Relaxed point defects in Na2Ta4O11 (R-3c)

Each is one defect in a periodic cell, named by the atoms that it adds and removes. Nearby atoms may have rearranged, and its site needn't be the most stable one. Unless it was free, the lattice is the bulk crystal's, which may come from another functional.

One O vacancy (Na12O65Ta24), relaxed in r2SCAN:
101
Lattice="9.3183 5.3799 0 -18.6366 -21.5197 0 -12.4244 -7.1732 -12.2284" pbc="T T T"
Ta -21.744 -23.31 -12.172
Na -21.76 -19.705 -12.16
Ta -15.532 -12.555 -12.198
Na -9.292 -8.961 -12.164
Na -6.221 -3.609 -12.162
O -23.398 -23.483 -11.126
O -21.07 -21.787 -11.122
O -17.7 -19.268 -11.101
O -20.264 -18.082 -11.101
O -17.954 -16.452 -11.099
O -14.613 -13.91 -11.074
O -14.807 -11.081 -11.08
O -11.441 -8.513 -11.126
O -7.844 -7.286 -11.076
O -21.831 -19.67 -9.538
O -9.226 -8.916 -9.543
O -6.215 -3.689 -9.545
Ta -23.637 -23.596 -9.154
Ta -21.041 -21.529 -9.155
O -19.506 -20.084 -9.167
Ta -17.511 -19.512 -9.167
O -16.337 -17.609 -9.17
Ta -17.831 -16.166 -9.163
Ta -11.248 -12.736 -9.172
O -10.748 -10.721 -9.172
Ta -11.231 -8.671 -9.16
O -23.131 -21.64 -9.128
O -16.202 -15.043 -9.129
Ta -14.482 -14.286 -9.142
O -13.036 -11.886 -9.135
Ta -8.237 -7.212 -9.143
O -10.282 -6.806 -9.13
Ta -5.232 -5.398 -9.15
O -8.035 -5.346 -9.134
O -3.859 -3.83 -9.136
O -6.212 -7.17 -8.856
O -18.637 -17.932 -8.678
O -23.807 -23.79 -7.229
O -21.121 -21.279 -7.225
O -17.127 -19.577 -7.221
O -14.086 -14.188 -7.243
O -11.497 -13.027 -7.219
O -8.651 -10.427 -7.22
O -10.98 -8.727 -7.228
O -8.356 -7.605 -7.244
O -5.508 -5.1 -7.245
Na -18.627 -21.512 -6.061
Na -18.636 -17.932 -6.132
Na -15.539 -16.134 -6.086
Ta -12.419 -14.344 -6.107
Ta -9.331 -8.958 -6.104
Na -6.211 -7.171 -6.106
Na -3.105 -5.39 -6.075
Ta -6.205 -3.595 -6.104
Na -21.743 -23.311 -5.963
O -16.172 -18.234 -4.995
O -13.402 -15.672 -4.983
O -10.816 -14.526 -4.991
O -13.11 -12.872 -4.979
O -10.286 -10.269 -4.987
O -7.701 -9.11 -4.988
O -4.571 -3.764 -4.975
O -0.664 -2.082 -4.978
O 2.182 0.468 -4.983
O -18.63 -21.513 -3.451
O -15.536 -16.137 -3.445
O -3.105 -5.385 -3.44
O -17.864 -19.263 -3.076
Ta -16.383 -17.93 -3.059
O -13.956 -17.933 -3.059
O -11.651 -16.596 -3.064
Ta -13.553 -15.98 -3.061
O -10.867 -12.556 -3.058
O -8.555 -11.219 -3.072
Ta -7.34 -9.122 -3.055
Ta -10.447 -14.512 -3.037
Ta -10.451 -10.593 -3.041
O -5.445 -8.502 -3.045
O -7.753 -7.169 -3.049
Ta -3.952 -7.174 -3.04
O -5.436 -5.833 -3.033
Ta -4.233 -3.752 -3.044
O -2.329 -3.134 -3.046
Ta -0.841 -1.786 -3.037
Ta 1.977 0.166 -3.03
O -15.527 -19.718 -2.659
O -12.428 -14.35 -2.657
O 0.003 -3.586 -2.656
O -13.909 -15.978 -1.124
O -10.27 -14.819 -1.132
O -6.889 -12.244 -1.132
O -7.17 -9.434 -1.124
O -3.774 -6.87 -1.107
O -1.48 -5.225 -1.114
O -4.053 -4.056 -1.107
O -0.656 -1.477 -1.125
O 1.617 0.183 -1.125
Na -15.551 -19.701 -0.032
Na -12.429 -14.379 -0.03
Ta -6.21 -10.756 -0.007
Na 0.027 -3.575 -0.035
